Relaxed structures: Im-3m Li(110) on R-3m LiPb(01-12)

4 cells of Li(110) on 2 of LiPb(01-12), with [1-11] along [2-201]; the film is strained by +1.4% and +1.2% in the plane and −1.0% along its normal. The learned potential PET-MAD placed the film on the substrate, for up to three pairs of terminations. DFT then relaxed up to 6 Å on each side of the interface, with the rest of the substrate held and the rest of the film rigid, and the same atoms of each slab alone.

The interface (Li30Pb10), relaxed in r2SCAN+rVV10:
40
Lattice="3.5212 4.9729 0 -3.5212 4.9729 0 0 0 35.84" pbc="T T F"
Pb -1.748 2.499 7.06
Li -3.505 4.984 7.058
Li 0.016 4.984 7.058
Pb -1.748 7.472 7.06
Pb -1.744 4.986 9.504
Pb 1.777 4.987 9.504
Li 0.019 2.501 9.588
Li 0.019 7.474 9.588
Pb -1.742 2.486 12.032
Li -3.502 4.973 12.032
Li 0.019 4.973 12.032
Pb -1.742 7.459 12.032
Pb 1.781 4.943 14.43
Pb -1.744 4.952 14.432
Li 0.011 2.468 14.597
Li 0.025 7.435 14.555
Li 0.015 0.103 16.768
Li 0.02 4.975 16.759
Pb -1.657 7.514 17.115
Pb 1.693 7.517 17.124
Li -1.736 5.05 19.142
Li 1.769 5.059 19.145
Li 0.022 2.567 19.327
Li 0.01 7.559 19.44
Li 0.018 0.178 21.695
Li 0.013 5.173 21.702
Li -1.719 2.679 21.761
Li 1.749 2.685 21.766
Li 0.015 2.715 24.173
Li -1.745 5.202 24.173
Li 1.776 5.202 24.173
Li 0.015 7.688 24.173
Li 0.015 0.213 26.573
Li -1.746 2.7 26.573
Li 1.775 2.7 26.573
Li 0.015 5.186 26.573
Li 0.012 2.716 28.92
Li -1.749 5.202 28.92
Li 1.773 5.202 28.92
Li 0.012 7.688 28.92

The strained slab of Im-3m Li(110) alone (Li20), relaxed in r2SCAN+rVV10:
20
Lattice="3.5212 4.9729 0 -3.5212 4.9729 0 0 0 23.04" pbc="T T F"
Li 0.013 2.738 6.776
Li -1.747 5.225 6.776
Li 1.774 5.225 6.776
Li 0.013 7.711 6.776
Li 0.016 0.239 9.122
Li -1.744 2.725 9.122
Li 1.777 2.725 9.122
Li 0.016 5.212 9.122
Li 0.017 2.737 11.517
Li -1.744 5.223 11.517
Li 1.777 5.223 11.517
Li 0.017 7.709 11.517
Li 0.016 0.235 13.917
Li -1.744 2.721 13.917
Li 1.777 2.721 13.917
Li 0.016 5.208 13.917
Li 0.013 2.737 16.264
Li -1.747 5.223 16.264
Li 1.774 5.223 16.264
Li 0.013 7.71 16.264
